Relaxed surfaces of HfCl2 (R3m)

Miller indices refer to the conventional cell with roughly a = 3.3 Å, c = 19.4 Å. A slab's termination, or an adsorbate's site, needn't be the most stable one. Unless it was free, the lattice is the bulk crystal's, which may come from another functional.

A (0001) slab (4 Cl and 2 Hf atoms), relaxed in r2SCAN+rVV10 with the first 2 atoms held:
6
Lattice="3.3212 0 0 -1.6606 2.8762 0 0 0 24.9415" pbc="T T F"
Cl 0 0 10.942
Cl 0 1.917 14
Cl 0 0 7.5
Hf 0 1.917 9.221
Hf 1.661 0.959 15.721
Cl 0 1.917 17.442

A (11-20) slab (40 Cl and 20 Hf atoms), relaxed in r2SCAN+rVV10:
60
Lattice="7.5469 0 0 -1.7006 9.9088 0 0 0 31.606" pbc="T T F"
Cl 3.574 9.03 7.371
Cl 2.362 0.864 7.487
Cl 7.045 2.481 7.529
Cl -1.127 7.503 7.452
Hf 0.033 0.068 7.881
Cl 3.843 3.363 9.095
Cl 1.063 5.004 9.085
Hf 1.444 2.492 9.248
Hf 4.683 7.79 9.262
Cl 5.361 5.789 10.706
Cl 2.522 7.487 10.651
Hf 0.005 0.02 10.802
Hf 2.88 4.898 10.847
Cl 2.463 0.807 10.854
Cl 7.037 2.551 10.863
Cl 5.589 0.105 12.476
Hf 1.486 2.544 12.514
Cl 3.96 3.295 12.496
Cl 0.949 5.078 12.487
Hf 4.426 7.502 12.457
Cl -0.662 8.259 12.486
Hf 2.948 5.023 14.129
Cl 5.404 5.795 14.126
Cl 2.446 7.545 14.117
Hf 0.022 0.057 14.165
Cl 2.48 0.838 14.161
Cl 7.056 2.587 14.16
Cl 5.58 0.107 15.803
Hf 1.483 2.542 15.803
Cl 3.94 3.33 15.803
Cl 0.985 5.075 15.803
Hf 4.41 7.496 15.803
Cl -0.672 8.251 15.803
Hf 0.022 0.057 17.441
Cl 2.48 0.838 17.445
Cl 7.056 2.587 17.446
Hf 2.948 5.023 17.477
Cl 5.404 5.795 17.48
Cl 2.446 7.545 17.489
Cl 5.589 0.105 19.13
Hf 1.486 2.544 19.092
Cl 3.96 3.295 19.11
Cl 0.949 5.078 19.119
Hf 4.426 7.502 19.149
Cl -0.662 8.259 19.12
Cl 7.037 2.551 20.743
Hf 0.005 0.02 20.804
Cl 2.463 0.807 20.752
Hf 2.88 4.898 20.759
Cl 5.361 5.789 20.9
Cl 2.522 7.487 20.955
Hf 4.683 7.79 22.344
Hf 1.444 2.492 22.358
Cl 3.843 3.363 22.511
Cl 1.063 5.004 22.521
Hf 0.033 0.068 23.725
Cl 2.362 0.864 24.119
Cl 7.045 2.481 24.077
Cl -1.127 7.503 24.154
Cl 3.574 9.03 24.235

A (0 1 -1 11) slab (20 Cl and 10 Hf atoms), relaxed in r2SCAN+rVV10 with the first 15 atoms held:
30
Lattice="3.3212 0 0 1.6606 12.3883 0 0 0 31.5117" pbc="T T F"
Cl 3.321 7.55 12.027
Hf 3.321 10.085 12.486
Cl 1.661 11.805 13.448
Cl 1.661 5.102 13.536
Hf 1.661 7.637 13.995
Cl 3.321 2.653 15.045
Cl 3.321 9.356 14.957
Hf 3.321 5.188 15.504
Cl 1.661 6.907 16.466
Cl 1.661 0.205 16.555
Hf 1.661 2.74 17.013
Cl 3.321 4.459 17.975
Cl 1.661 10.144 18.064
Hf 3.321 0.291 18.522
Cl 1.661 2.01 19.484
Cl 3.321 2.667 7.575
Cl 1.661 0.089 9.018
Hf 1.661 2.596 9.493
Cl 3.321 4.336 10.32
Cl 1.661 10.002 10.512
Hf 3.321 0.149 10.981
Cl 1.661 1.866 11.935
Cl 3.321 7.702 19.582
Hf 3.321 10.241 20.036
Cl 1.661 11.964 20.996
Cl 1.661 5.165 21.066
Hf 1.661 7.79 21.574
Cl 3.321 9.541 22.523
Hf 3.321 5.547 22.979
Cl 1.661 7.094 24.172

A (1 0 -1 10) slab (20 Cl and 10 Hf atoms), relaxed in r2SCAN+rVV10 with the first 15 atoms held:
30
Lattice="3.3212 0 0 0 11.5831 0 0 0 32.3748" pbc="T T F"
Cl 1.661 0.172 12.342
Hf 1.661 9.202 12.691
Cl 0 7.443 13.577
Cl 0 2.553 13.956
Hf 0 0 14.305
Cl 1.661 9.824 15.191
Cl 1.661 4.934 15.57
Hf 1.661 2.381 15.919
Cl 0 0.622 16.805
Cl 0 7.314 17.184
Hf 0 4.761 17.533
Cl 1.661 3.002 18.419
Cl 1.661 9.695 18.798
Hf 1.661 7.142 19.147
Cl 0 5.383 20.033
Cl 0 4.451 7.568
Cl 1.661 6.962 9.123
Hf 1.661 4.436 9.487
Cl 0 2.66 10.238
Cl 0 9.372 10.723
Hf 0 6.817 11.08
Cl 1.661 5.06 11.959
Cl 0 0.483 20.418
Hf 0 9.51 20.765
Cl 1.661 7.747 21.651
Cl 1.661 2.953 22.005
Hf 1.661 0.311 22.405
Cl 0 10.103 23.28
Hf 0 2.495 23.901
Cl 1.661 0.897 25.029
